Relaxed structures from a DFT study of an O vacancy near the interface of amorphous Al2O3 on amorphous InGa3Zn2O8

They can include metastable forms and reference structures, such as a clean host or a free molecule. Learned potentials proposed many of the starting structures, and made any amorphous part.

A periodic cell (Al52Ga30In10O158Zn20), relaxed in r2SCAN:
270
Lattice="11 0 0 0 11 0 0 0 25.3497" pbc="T T T"
Ga 8.351 3.934 0.239
O 7.854 9.384 0.206
O 0.266 9.91 0.27
In 2.498 3.913 0.43
Zn 7.558 0.332 0.709
Zn 3.587 0.686 0.669
O 5.593 7.209 0.73
Ga 9.568 9.087 0.92
Ga 5.528 5.244 0.954
Ga 3.422 7.355 0.998
O 8.938 5.493 1.143
O 5.779 3.201 1.2
O 3.67 5.48 1.157
O 1.502 7.742 1.198
In 10.973 6.201 1.263
O 8.951 2.841 1.608
O 0.351 0.983 1.735
O 2.97 2.292 1.655
Zn 10.904 2.865 1.679
O 3.276 10.109 1.714
Zn 1.417 9.739 1.898
O 8.968 10.538 2.129
O 6.29 0.365 2.191
O 0.766 4.459 2.319
O 9.842 7.802 2.321
Ga 6.068 2.116 2.613
O 6.001 5.515 2.79
Zn 8.272 6.361 2.771
O 3.918 7.833 2.776
Ga 10.26 0.405 3.129
O 7.257 7.992 3.111
Ga 5.61 7.293 3.316
Ga 2.834 2.014 3.439
Zn 8.796 3.574 3.368
Ga 3.837 9.87 3.436
In 7.288 10.011 3.484
O 0.354 9.849 3.609
O 4.65 2.54 3.835
Zn 4.747 4.573 3.875
O 0.898 6.711 3.858
Ga 10.677 8.088 3.949
O 7.232 2.47 4.008
O 2.845 0.344 4.118
Ga 1.264 4.78 4.071
O 9.917 1.888 4.171
O 8.713 5.216 4.324
Zn 2.74 7.151 4.277
O 5.402 9.781 4.391
O 1.819 2.983 4.561
O 3.113 5.259 4.653
O 2.929 8.909 5.031
O 8.666 10.658 4.962
Zn 1.584 10.355 5.13
Ga 8.361 1.513 5.216
O 5.198 7.237 5.158
Ga 5.538 2.441 5.514
O 5.849 4.273 5.612
O 10.009 8.013 5.642
O 0.623 4.796 5.854
Ga 4.598 8.844 5.951
O 6.662 1.11 6.106
In 7.731 5.042 6.185
Zn 4.771 5.877 6.381
In 2.467 3.821 6.486
O 8.624 2.835 6.56
Zn 10.369 3.584 6.617
Zn 10.797 6.442 6.572
O 4.07 2.406 6.697
In 9.15 9.611 6.739
O 0.6 10.312 6.749
O 4.526 10.423 6.997
O 7.126 9.174 7.273
O 9.399 5.348 7.4
Ga 6.3 10.802 7.364
O 1.379 7.085 7.503
O 0.902 2.607 7.577
O 6.363 6.03 7.594
Zn 1.407 0.728 7.733
O 3.676 5.063 7.739
O 4.236 8.026 7.767
Ga 0.9 8.774 7.838
O 8.903 0.274 8.145
Ga 4.409 1.893 8.417
O 10.133 8.78 8.457
In 7.984 2.203 8.556
O 6.088 1.131 8.709
Zn 2.926 6.695 8.699
Ga 3.857 9.753 8.666
O 3.074 0.732 8.825
In 6.194 7.814 8.783
Ga 5.438 4.813 8.897
O 2.067 9.432 9.04
O 7.124 4.025 9.083
Zn 8.793 5.164 9.265
Ga 0.396 2.769 9.397
O 9.641 3.225 9.578
O 4.507 3.262 9.642
O 5.465 9.671 9.66
O 0.258 0.89 9.793
O 1.66 4.002 9.899
O 4.897 6.289 9.917
O 7.856 7.184 9.899
Ga 9.575 10.99 9.87
Ga 9.547 7.903 9.951
O 10.211 6.247 10.294
Zn 1.945 0.034 10.358
Zn 6.244 0.231 10.586
O 8.163 1.037 10.606
O 2.32 6.916 10.729
Ga 3.135 3.34 10.849
O 9.769 9.484 10.997
In 0.827 5.437 11.241
O 3.046 9.852 11.377
O 2.449 1.755 11.509
In 9.134 2.641 11.704
Zn 7.729 6.325 11.733
Ga 4.308 6.437 11.693
O 3.55 4.686 12.048
Ga 2.223 8.365 11.955
O 5.296 1.082 12.061
O 10.995 3.557 12.065
O 8.185 4.508 12.142
O 5.99 7 12.332
Zn 3.665 0.227 12.577
O 10.266 1.069 12.802
Ga 1.045 1.558 12.769
O 8.45 7.866 12.934
Ga 9.823 9.115 12.862
O 3.473 7.51 13.045
O 0.611 8.343 12.979
O 0.696 5.666 13.323
Ga 6.181 1.903 13.408
O 1.935 0.07 13.505
Ga 6.683 8.28 13.508
O 8.025 2.147 13.624
O 5.992 3.714 13.684
Al 7.824 4.133 13.835
Zn 4.121 4.189 13.78
O 6.55 10.078 13.763
Al 0.159 4.082 13.85
O 1.369 2.796 14.033
Al 0.727 7.1 14.289
O 9.708 10.041 14.444
Ga 9.444 0.962 14.578
O 9.533 4.059 14.585
O 7.494 5.651 14.783
Al 3.751 7.544 14.862
O 4.202 5.741 15.04
O 5.515 1.394 15.115
O 5.776 7.648 15.088
O 3.395 9.354 15.111
Al 2.023 10.509 15.146
O 2.095 6.86 15.317
O 10.34 7.318 15.316
Al 6.478 10.875 15.307
O 3.309 3.464 15.513
Al 5.881 5.825 15.63
Al 8.782 6.529 15.721
Al 1.509 2.539 15.811
O 8.072 0.403 15.903
O 10.559 1.934 15.869
O 0.837 4.323 15.854
Al 2.54 5.167 15.862
O 2.332 0.984 16.049
Al 9.972 9.028 15.961
O 0.703 9.689 16.041
O 8.292 8.249 16.096
Al 4.814 2.733 16.168
Al 9.852 3.6 16.373
O 5.852 4.158 16.481
O 5.77 9.838 16.518
Al 6.624 8.251 16.738
Al 4.104 9.405 16.755
O 8.153 2.904 16.947
O 9.035 5.219 16.922
O 4.096 7.685 17.012
O 6.728 6.41 17.177
Al 7.372 4.452 17.363
Al 8.037 1.242 17.47
O 2.644 5.328 17.609
O 4.385 1.984 17.665
O 2.951 10.236 17.667
O 1.623 2.608 17.764
Al 1.201 9.661 17.775
Al 2.759 1.067 17.919
Al 2.928 7.005 18.146
O 10.261 9.156 18.098
O 10.401 3.509 18.188
O 1.473 7.994 18.233
O 6.613 0.651 18.328
Al 1.273 4.37 18.354
O 9.441 0.855 18.476
Al 0.002 1.844 18.531
O 6.925 8.575 18.466
O 0.975 0.256 18.576
O 0.202 5.768 18.585
Al 7.328 6.872 18.933
Al 9.545 5.095 18.953
Al 10.831 7.473 18.956
O 7.595 4.813 19.082
O 9.075 6.904 19.082
Al 5.217 1.594 19.214
Al 9.536 10.287 19.341
Al 6.457 10.098 19.389
O 4.8 9.386 19.642
O 3.473 0.981 19.673
O 3.536 6.827 19.773
O 6.049 2.942 20.131
O 1.962 4.276 20.075
O 6.037 6.47 20.086
O 0.551 1.938 20.244
O 8.044 10.119 20.226
Al 1.069 0.189 20.473
Al 6.225 4.73 20.526
O 5.79 0.493 20.62
Al 4.984 7.863 20.632
O 2.184 9.775 20.585
O 9.868 4.73 20.673
O 0.266 7.529 20.677
Al 3.861 10.508 20.671
Al 3.021 5.526 20.825
O 10.525 10.356 20.766
Al 1.383 3.062 21.255
O 4.448 4.628 21.388
Al 6.651 1.843 21.486
Al 0.121 5.859 21.54
Al 1.808 8.183 21.534
O 6.332 8.617 21.598
O 1.878 6.278 21.931
O 3.67 8.224 21.882
Al 7.692 9.598 21.89
O 8.332 2.37 21.971
O 7.264 4.906 22.029
Al 8.952 4.24 22.148
O 1.089 0.438 22.267
O 2.763 2.478 22.257
O 0.484 4.009 22.402
O 3.996 10.955 22.479
Al 10.707 10.204 22.588
Al 4.206 3.423 22.669
O 9.18 9.078 22.713
O 7.181 0.126 22.844
O 5.698 2.486 22.844
O 9.849 6.059 22.765
Al 2.563 0.848 23.042
O 0.899 8.859 23.035
Al 6.642 5.786 23.445
O 5.067 6.407 23.431
Al 8.521 1.386 23.464
Al 4.274 7.926 23.484
Al 5.454 10.821 23.524
Al 9.31 7.496 23.552
O 10.021 0.497 23.869
O 9.306 3.79 23.946
O 7.639 7.133 24.04
Al 0.072 3.993 24.08
O 5.444 9.16 24.142
O 4.095 3.513 24.43
O 2.944 8.029 24.635
O 2.145 0.565 24.692
Al 5.752 2.613 24.77
O 6.684 4.602 24.828
Al 1.117 8.408 24.784
O 5.161 0.882 24.899
O 7.571 1.927 24.866
O 0.957 5.19 25.006
O 10.333 7.716 24.987
O 0.548 2.614 25.077
Al 6.635 8.213 25.068
Al 0.436 0.766 25.221

A periodic cell (Al104Ga60In20O315Zn40, charge +2), relaxed in HSE06:
539
Lattice="11 11 0 -11 11 0 0 0 25.3497" pbc="T T T"
Ga -2.628 3.921 0.229
O -3.143 9.364 0.216
O 7.861 9.368 0.246
Ga -2.649 14.906 0.221
O 0.274 9.907 0.267
O 0.277 20.896 0.313
In 2.535 3.892 0.406
In 2.528 14.903 0.383
O -5.384 7.196 0.737
O 5.589 7.206 0.682
Zn -3.514 11.29 0.659
Zn 7.51 11.295 0.69
Zn -7.414 11.671 0.652
Zn 3.589 11.707 0.665
Ga -1.419 9.099 0.897
Ga 5.544 16.235 0.93
Ga -5.453 16.255 0.917
Ga 3.459 7.336 0.959
Ga 3.441 18.326 0.974
Ga -1.424 20.079 0.954
O 3.689 5.463 1.119
O 3.688 16.46 1.132
O -2.048 5.471 1.201
O 1.52 7.72 1.171
O -5.2 14.18 1.19
O 5.8 14.177 1.203
O -2.078 16.461 1.151
In -0.057 17.18 1.216
O 1.512 18.691 1.178
In -0.005 6.186 1.256
O -2.025 2.873 1.645
O -2.037 13.836 1.617
Zn -0.082 13.902 1.644
Zn -0.079 2.88 1.682
O 0.352 12.013 1.713
O -8.033 13.292 1.662
O 2.956 13.328 1.676
O 0.326 0.998 1.794
O -7.712 10.129 1.755
O 3.269 10.17 1.767
Zn -9.54 9.63 1.9
Zn 1.441 9.693 1.868
O -2.027 10.542 2.147
O 8.994 10.511 2.208
O -4.733 11.336 2.181
O 6.276 11.348 2.194
O -1.132 7.824 2.306
O -1.142 18.761 2.33
O 0.738 4.472 2.376
O 0.703 15.502 2.37
Ga -4.954 13.081 2.593
Ga 6.077 13.093 2.621
O 3.932 7.841 2.731
O -5.007 5.495 2.774
Zn -2.68 6.506 2.751
O -7.068 7.831 2.752
O -5.003 16.52 2.751
Zn -2.729 17.368 2.789
O -3.78 8.034 3.097
O 7.23 7.981 3.085
Ga -0.703 11.405 3.086
Zn -2.437 3.853 3.205
Ga 10.338 11.313 3.194
Ga -5.389 7.268 3.283
Ga 5.595 7.283 3.318
Zn -2.345 14.649 3.289
Ga -8.175 13.008 3.442
Ga -7.127 9.91 3.458
Ga 3.835 9.915 3.47
In -3.71 10.028 3.469
In 7.248 9.979 3.457
Ga 2.805 13.029 3.452
O 0.37 9.862 3.584
O 0.411 20.763 3.601
O -6.346 13.521 3.83
O 4.656 13.533 3.841
Zn -6.261 15.564 3.811
Zn 4.729 15.57 3.848
O 0.899 6.731 3.87
Ga -0.296 8.113 3.933
O 7.366 13.455 3.901
O -3.758 13.394 3.983
O 0.949 17.746 3.951
Ga -0.324 19.054 3.965
Ga 1.303 4.8 4.101
Ga 1.256 15.853 4.091
Zn 2.757 7.155 4.205
O -8.135 11.358 4.151
O 2.853 11.388 4.179
O -2.363 5.335 4.34
O -0.993 12.811 4.278
O -2.345 16.192 4.34
Zn 2.801 18.162 4.262
O -5.576 9.834 4.435
O 5.383 9.769 4.418
O 1.85 2.985 4.598
O 3.133 5.27 4.599
O 1.747 13.981 4.589
O -0.84 1.454 4.671
O 3.105 16.237 4.664
O -8.018 8.916 5.041
O 2.906 8.912 4.998
O 8.402 10.603 5.049
O -2.438 10.662 5.016
O -5.814 7.236 5.139
Zn -9.362 10.319 5.143
Zn 1.569 10.352 5.122
O 5.162 7.242 5.153
Ga -2.668 12.506 5.227
Ga 8.295 12.507 5.209
Ga -5.487 13.471 5.505
O -5.131 15.288 5.536
O -0.996 8.052 5.607
Ga 5.41 13.474 5.566
O 5.811 15.274 5.589
O -1.077 18.926 5.611
Zn -0.274 13.948 5.835
O 0.67 4.832 5.88
Ga -6.364 8.852 5.945
O 0.564 15.755 5.871
Ga 4.529 8.812 5.963
O 6.586 12.196 6.08
In -3.327 5.064 6.18
O -4.328 12.225 6.24
Zn 4.783 5.828 6.326
In -3.233 15.931 6.256
Zn 4.736 16.885 6.387
O -2.429 2.922 6.504
In 2.416 3.7 6.549
Zn -0.189 6.501 6.536
O -2.171 13.836 6.49
In 2.429 14.854 6.531
O 0.369 21.24 6.541
Zn -0.217 1.087 6.616
Zn -0.202 17.412 6.614
Zn -0.726 3.814 6.679
In 9.119 9.503 6.675
In -1.857 9.586 6.737
O 0.604 10.326 6.746
O -6.889 13.368 6.796
O 4.005 13.429 6.761
O 4.515 10.389 7.006
O -6.43 10.38 7.077
O -3.866 9.142 7.306
Ga 6.27 10.824 7.27
O -1.655 5.455 7.38
Ga -4.665 10.777 7.352
O -1.782 16.691 7.45
O 0.714 2.574 7.49
O 1.362 7.134 7.493
O 7.204 9.273 7.47
O 0.933 13.513 7.486
O -4.678 6.001 7.59
O 3.624 5.057 7.703
O 3.593 16.106 7.739
O -4.682 17.047 7.65
O 1.238 18.312 7.674
O -6.773 7.949 7.776
O 4.227 8.022 7.797
Ga 0.882 8.808 7.845
Zn 1.505 11.663 7.782
O 9.199 11.517 7.88
Ga 0.904 20.058 7.878
O -2.048 11.242 8.133
Ga -5.907 13.314 8.335
O -4.447 14.533 8.261
In -2.871 13.16 8.441
O -0.88 8.777 8.459
Ga 4.444 12.886 8.457
In 7.995 13.221 8.534
Zn 2.872 6.725 8.684
Ga -7.012 9.575 8.689
Ga 3.875 9.734 8.712
O -8.773 10.036 8.688
O 6.12 12.108 8.67
Zn 2.832 17.679 8.696
O -0.864 20.136 8.66
In -4.758 7.742 8.817
In 6.225 7.808 8.841
O -4.841 11.927 8.823
Ga -5.713 15.907 8.813
O 3.15 11.707 8.883
Ga 5.439 15.803 8.933
O 2.052 9.496 9.017
O -3.887 4.013 9.058
Ga 0.362 2.684 9.336
Zn -2.2 5.157 9.28
Ga 0.335 13.8 9.254
Zn -1.788 16.329 9.268
O -1.422 14.349 9.51
O -1.371 3.235 9.559
O 4.479 14.278 9.642
O 5.452 9.617 9.722
Ga 9.645 10.907 9.706
O -6.518 14.304 9.721
O 1.624 3.921 9.846
O -5.522 9.515 9.782
O 0.251 11.948 9.757
O -6.062 6.265 9.94
O -3.107 7.124 9.91
Ga -1.381 10.978 9.872
O 1.606 14.981 9.864
O -3.056 18.16 9.93
O 0.189 0.926 9.956
O 4.923 6.294 9.966
Ga -1.431 7.881 9.957
Ga -1.423 19.001 10.066
O -0.751 6.234 10.27
Zn -9.17 11.036 10.308
O -0.587 17.415 10.34
Zn 1.956 11.075 10.391
O 8.216 11.945 10.44
Zn -4.698 11.147 10.65
Zn 6.294 11.183 10.57
O -2.748 12.084 10.573
O 2.292 6.867 10.71
O 2.362 17.935 10.733
Ga 3.085 14.322 10.835
Ga 3.077 3.313 10.853
O -1.225 9.47 10.994
O -1.236 20.531 11.109
In 0.811 5.369 11.226
O -8.067 9.806 11.249
In 0.916 16.426 11.31
O 2.994 9.81 11.379
O -8.548 12.667 11.419
O 2.445 12.744 11.528
In -1.831 2.549 11.683
Ga 4.312 6.392 11.731
In -1.823 13.629 11.739
Ga 4.312 17.435 11.697
Zn -3.267 6.275 11.772
Zn -3.272 17.322 11.779
Ga 2.207 8.305 11.947
O 5.327 12.02 12.048
O 3.492 15.684 12.029
Ga 2.208 19.348 12.017
O 0.021 3.485 12.057
O -2.784 4.443 12.115
O 3.511 4.648 12.058
O -5.68 12 12.079
O -0.032 14.627 12.068
O -2.85 15.47 12.112
O -5.006 6.969 12.347
O 5.987 6.979 12.361
Zn -7.338 11.143 12.495
Zn 3.727 11.111 12.591
Ga 1.052 1.505 12.756
O -0.686 12.083 12.823
Ga 1.104 12.5 12.834
O -0.728 1.044 12.856
O -2.552 7.845 12.916
Ga -1.168 9.068 12.864
Ga -1.183 20.108 12.935
O 3.461 7.471 13.045
O 0.603 8.289 12.967
O -2.554 18.852 12.973
O 0.616 19.323 13.033
O -7.506 7.518 13.056
O 0.671 5.613 13.297
Ga -4.809 12.855 13.422
Ga 6.177 12.87 13.401
O 0.73 16.659 13.367
Ga -4.308 8.251 13.518
Ga 6.679 8.255 13.545
O -9.026 11.02 13.479
O 1.999 11.036 13.543
O -2.964 13.111 13.607
O 8.02 13.101 13.575
O 5.995 14.683 13.649
O -5.006 14.664 13.671
Al -3.156 4.078 13.808
Zn 4.131 4.156 13.785
O -4.428 10.047 13.773
O 6.525 10.049 13.788
Al -3.183 15.106 13.826
Zn 4.132 15.179 13.761
Al 0.174 4.021 13.851
Al 0.156 15.076 13.867
O 1.404 2.741 14.013
O 1.369 13.796 14.036
Al 0.72 7.037 14.272
Al 0.732 18.084 14.346
O -1.279 10.021 14.425
O 9.714 10.022 14.511
O -1.459 3.986 14.574
Ga -1.542 11.946 14.585
Ga 9.448 11.943 14.609
O -1.475 15.035 14.581
O -3.481 5.608 14.763
O -3.508 16.62 14.784
Al -7.23 7.519 14.89
Al 3.741 7.505 14.877
O 4.208 5.708 15.042
O 4.22 16.717 15.03
O -5.201 7.614 15.093
O 5.776 7.617 15.11
O -7.576 9.331 15.112
O 3.405 9.311 15.125
Al -8.954 10.475 15.139
O -5.461 12.362 15.127
O 5.505 12.374 15.106
Al 2.049 10.479 15.191
O 2.088 6.806 15.298
O -0.665 7.289 15.292
Al -4.499 10.843 15.318
Al 6.465 10.856 15.325
O 2.118 17.837 15.34
O -0.662 18.287 15.355
O 3.323 3.43 15.515
O 3.317 14.449 15.508
Al -5.094 5.787 15.611
Al -5.116 16.799 15.644
Al -2.219 6.5 15.726
Al -2.232 17.505 15.74
Al 1.522 2.504 15.802
O 0.847 4.28 15.811
Al 1.507 13.53 15.82
O -0.423 1.905 15.883
Al 2.544 5.124 15.862
Al -1.016 8.998 15.932
O -2.908 11.382 15.904
O 8.052 11.411 15.902
O -0.436 12.923 15.864
O 0.841 15.306 15.861
Al 2.555 16.14 15.868
O 0.699 9.668 16.048
O -8.66 11.95 16.041
Al -1.012 19.993 16.014
O 0.739 20.64 16.036
O -2.691 8.226 16.095
O 2.33 11.978 16.057
O -2.706 19.225 16.111
Al -6.171 13.704 16.174
Al 4.815 13.712 16.169
Al -1.134 3.568 16.371
Al -1.148 14.576 16.378
O -5.207 9.803 16.521
O 5.769 9.807 16.535
O -5.138 15.131 16.483
O 5.873 15.127 16.464
Al -4.359 8.216 16.738
Al 6.631 8.225 16.752
Al -6.874 9.381 16.756
Al 4.108 9.358 16.773
O -1.942 5.187 16.912
O -1.961 16.189 16.925
O -2.826 2.882 16.964
O 4.081 7.638 17.01
O -6.896 7.66 17.002
O -2.84 13.878 16.957
O -4.239 6.373 17.158
O -4.256 17.38 17.179
Al -3.61 4.428 17.354
Al -3.619 15.425 17.367
Al -2.948 12.217 17.475
Al 8.041 12.223 17.48
O 2.632 5.291 17.605
O 2.937 10.213 17.641
O 2.652 16.306 17.611
O -8.028 10.212 17.665
O -6.6 12.951 17.666
O 4.396 12.962 17.668
O 1.638 2.578 17.755
Al 1.19 9.636 17.785
O 1.628 13.591 17.77
Al 1.23 20.634 17.766
Al -8.225 12.04 17.915
Al 2.766 12.046 17.919
Al 2.916 6.965 18.145
O -0.721 9.133 18.121
Al 2.938 17.981 18.142
O -0.732 20.131 18.074
O -0.571 3.49 18.185
O 1.476 7.968 18.235
O -0.591 14.49 18.192
O 1.484 18.972 18.246
O -4.371 11.621 18.332
O 6.623 11.626 18.339
Al 1.275 4.334 18.37
Al 1.282 15.349 18.355
Al 0.021 1.814 18.512
O -4.075 8.532 18.467
O 6.92 8.538 18.48
O -1.544 11.835 18.478
O 9.459 11.829 18.462
Al 0.014 12.827 18.537
O 0.218 5.742 18.603
O -10.012 11.221 18.571
O 0.983 11.237 18.585
O 0.213 16.743 18.598
Al -1.44 5.072 18.95
Al -3.657 6.833 18.929
Al -3.661 17.838 18.938
Al -0.163 7.451 18.958
Al -1.445 16.074 18.954
Al -0.157 18.446 18.959
O -3.395 4.793 19.075
O -1.912 6.873 19.07
O -3.4 15.794 19.085
O -1.913 17.88 19.075
Al -5.77 12.562 19.213
Al 5.23 12.564 19.216
Al -1.448 10.271 19.344
Al 9.557 10.268 19.327
Al -4.529 10.066 19.385
Al 6.465 10.067 19.405
O -6.186 9.367 19.642
O 4.794 9.372 19.623
O 3.49 11.949 19.668
O -7.511 11.952 19.669
O 3.544 6.794 19.766
O 3.561 17.803 19.763
O 1.97 4.248 20.084
O -4.941 6.446 20.094
O 6.046 6.446 20.094
O -4.946 13.919 20.131
O 6.059 13.921 20.139
O 1.984 15.259 20.073
O 0.57 1.909 20.229
O -2.943 10.086 20.217
O 8.067 10.103 20.212
O 0.57 12.922 20.248
Al -9.919 11.163 20.464
Al 1.074 11.173 20.476
Al -4.771 15.707 20.527
Al 6.243 15.708 20.529
Al -5.999 7.843 20.623
Al 4.99 7.845 20.608
O -8.803 9.755 20.596
O 2.182 9.758 20.588
O -5.194 11.471 20.624
O 5.811 11.473 20.63
O -1.123 4.711 20.673
O 0.269 7.514 20.678
Al -7.127 10.485 20.669
Al 3.86 10.478 20.667
O -1.13 15.719 20.679
O 0.271 18.512 20.679
Al 3.029 5.501 20.826
O -0.473 10.352 20.775
Al 3.039 16.511 20.82
O -0.46 21.328 20.756
Al 1.404 14.049 21.247
Al 1.383 3.032 21.253
O 4.453 4.6 21.393
O 4.464 15.616 21.402
Al 0.128 5.844 21.523
Al 1.811 8.162 21.524
Al -4.338 12.825 21.477
Al 6.674 12.827 21.482
Al 0.132 16.84 21.533
Al 1.816 19.16 21.529
O -4.663 8.605 21.602
O 6.336 8.632 21.556
O 1.881 6.258 21.922
O -7.317 8.194 21.875
O 3.677 8.212 21.863
Al -3.298 9.581 21.882
Al 7.706 9.589 21.872
O 1.889 17.264 21.918
O -3.72 4.884 22.036
O -2.663 13.356 21.969
O 8.349 13.357 21.988
O -3.728 15.887 22.029
Al -2.047 15.218 22.14
Al -2.026 4.23 22.153
O -9.915 11.419 22.26
O 1.095 11.419 22.272
O -8.239 13.45 22.261
O 2.777 13.461 22.258
O 0.482 3.971 22.405
O 0.506 14.999 22.391
O -7.004 10.937 22.48
O 4 10.941 22.474
Al -0.285 10.189 22.584
Al -0.284 21.187 22.579
O -1.813 9.066 22.715
Al -6.786 14.381 22.653
Al 4.23 14.391 22.658
O -1.813 20.067 22.706
O -1.134 6.042 22.759
O -3.801 11.107 22.844
O 7.204 11.11 22.845
O -5.296 13.447 22.841
O 5.716 13.45 22.849
O -1.12 17.043 22.78
O 0.902 8.84 23.031
Al -8.445 11.82 23.038
Al 2.57 11.832 23.033
O 0.903 19.841 23.04
Al -4.339 5.775 23.442
O 5.087 6.417 23.41
Al -4.347 16.784 23.431
O -5.905 6.412 23.468
Al -1.668 7.483 23.539
Al -6.709 7.926 23.476
Al 4.294 7.934 23.462
Al -5.535 10.813 23.502
Al 5.467 10.826 23.499
Al -2.471 12.372 23.454
Al 8.533 12.358 23.465
Al -1.67 18.489 23.54
O -0.971 11.488 23.868
O 10.031 11.47 23.883
O -1.684 14.774 23.939
O -1.676 3.793 23.96
O -3.334 7.115 24.04
O -3.343 18.129 24.025
Al 0.089 3.956 24.082
O -5.541 9.156 24.138
O 5.471 9.163 24.115
Al 0.079 14.988 24.057
O -6.892 14.478 24.415
O 4.123 14.489 24.42
O -8.038 8.036 24.637
O 2.965 8.04 24.623
O -8.862 11.549 24.693
O 2.156 11.574 24.689
O -4.294 4.593 24.835
Al 1.129 8.395 24.768
Al -5.238 13.592 24.756
Al 5.776 13.59 24.768
O -4.312 15.597 24.817
Al 1.124 19.397 24.78
O -5.813 11.855 24.902
O 5.187 11.861 24.903
O -3.416 12.92 24.86
O 7.6 12.913 24.878
O 0.969 5.137 25.031
O -0.654 7.705 24.985
Al -4.356 8.191 25.048
Al 6.65 8.208 25.043
O 0.967 16.159 25.012
O -0.665 18.718 24.991
O 0.543 2.584 25.099
O 0.559 13.615 25.062
Al 0.434 0.744 25.249
Al 0.443 11.77 25.201
